Relaxed structures from a DFT study of a free-standing (001) film of 6 cation layers cut from polar orthorhombic (Pca21) Hf0.5Zr0.5O2; polar axis c, Hf and Zr in alternate planes, with 1 × (O replaced by N on the positive face and O replaced by F on the negative face) per 26 Å² cell

They can include metastable forms, forms that only their symmetry keeps from distorting, and reference structures, such as a clean host or a free molecule. Many lattices were held, and may come from another functional. Learned potentials proposed many of the starting structures, and made any amorphous part.

A film (1 F, 6 Hf, 1 N, 22 O and 6 Zr atoms), relaxed in r2SCAN+rVV10:
36
Lattice="5.0381 0 0 -0.0016 5.2489 0 0 0 28.7" pbc="T T F"
O 4.671 1.173 7.006
O 0.498 3.801 7.21
Zr 4.103 2.756 8.028
Hf 0.916 0.242 8.189
O 2.447 1.496 8.916
O 2.613 4.169 8.981
N 4.963 1.675 9.575
O 0.091 4.34 9.715
Hf 3.588 0.29 10.333
Zr 1.449 2.869 10.293
O 2.292 1.393 11.576
O 2.756 4.039 11.607
O 4.651 0.691 12.248
O 0.424 3.314 12.265
Zr 3.729 2.488 12.878
Hf 1.336 5.093 12.887
O 2.307 1.26 14.132
O 2.731 3.908 14.138
O 4.644 1.981 14.78
O 0.371 4.608 14.753
Hf 3.669 0.197 15.392
Zr 1.366 2.819 15.391
O 2.316 1.403 16.682
O 2.725 4.05 16.656
O 4.658 0.696 17.265
O 0.393 3.329 17.284
Hf 1.329 5.11 17.906
Zr 3.751 2.457 17.963
O 2.693 3.921 19.115
O 2.275 1.259 19.197
O 0.278 4.556 19.81
O 4.65 1.946 19.926
Hf 3.533 0.127 20.421
Zr 1.471 2.901 20.457
O 2.552 4.125 21.599
F 2.426 1.473 21.694

A film (1 F, 6 Hf, 1 N, 22 O and 6 Zr atoms), relaxed in r2SCAN+rVV10:
36
Lattice="5.0381 0 0 -0.0016 5.2489 0 0 0 28.9" pbc="T T F"
O 2.5 1.482 7.008
O 0.107 4.219 7.335
Zr 3.777 2.75 7.928
Hf 1.389 0.237 8.19
O 0.205 1.804 9.089
N 2.735 4.104 9.064
O 2.765 1.531 9.484
O 0.461 4.652 10.081
Zr 1.486 2.876 10.444
Hf 3.709 0.129 10.567
O 2.779 3.994 11.776
O 2.298 1.359 11.855
O 4.684 0.729 12.383
O 0.38 3.302 12.385
Hf 1.34 5.072 13.029
Zr 3.703 2.449 13.088
O 2.69 3.879 14.313
O 2.28 1.214 14.357
O 0.318 4.564 14.894
O 4.621 1.939 14.972
Hf 3.644 0.159 15.59
Zr 1.335 2.793 15.578
O 2.688 4.022 16.844
O 2.286 1.38 16.889
O 4.633 0.668 17.457
O 0.354 3.311 17.463
Hf 1.302 5.084 18.102
Zr 3.722 2.427 18.156
O 2.667 3.893 19.308
O 2.249 1.23 19.398
O 0.252 4.525 20.003
O 4.628 1.916 20.117
Hf 3.509 0.099 20.615
Zr 1.447 2.873 20.654
O 2.526 4.099 21.793
F 2.413 1.449 21.892

A film (1 F, 6 Hf, 1 N, 22 O and 6 Zr atoms), relaxed in r2SCAN+rVV10:
36
Lattice="5.0381 0 0 -0.0016 5.2489 0 0 0 28.9" pbc="T T F"
O 2.469 4.121 7.007
O 4.928 1.575 7.361
Hf 1.229 0.121 7.979
Zr 3.613 2.863 8.161
N 2.29 1.471 9.066
O 4.812 4.46 9.127
O 2.254 4.168 9.489
O 4.528 2.046 10.118
Hf 3.528 0.259 10.462
Zr 1.3 2.755 10.568
O 2.249 1.341 11.78
O 2.746 4.007 11.851
O 4.678 0.648 12.354
O 0.395 3.328 12.45
Zr 3.705 2.441 13.023
Hf 1.345 5.065 13.099
O 2.337 1.223 14.322
O 2.744 3.856 14.349
O 4.684 1.925 14.918
O 0.386 4.571 14.96
Hf 3.687 0.162 15.587
Zr 1.375 2.779 15.587
O 2.337 1.373 16.875
O 2.742 4.021 16.862
O 4.681 0.678 17.45
O 0.403 3.299 17.478
Hf 1.344 5.079 18.1
Zr 3.762 2.43 18.163
O 2.703 3.892 19.317
O 2.285 1.23 19.393
O 0.284 4.527 20.004
O 4.66 1.917 20.127
Hf 3.541 0.1 20.621
Zr 1.479 2.875 20.657
O 2.557 4.1 21.8
F 2.435 1.448 21.893
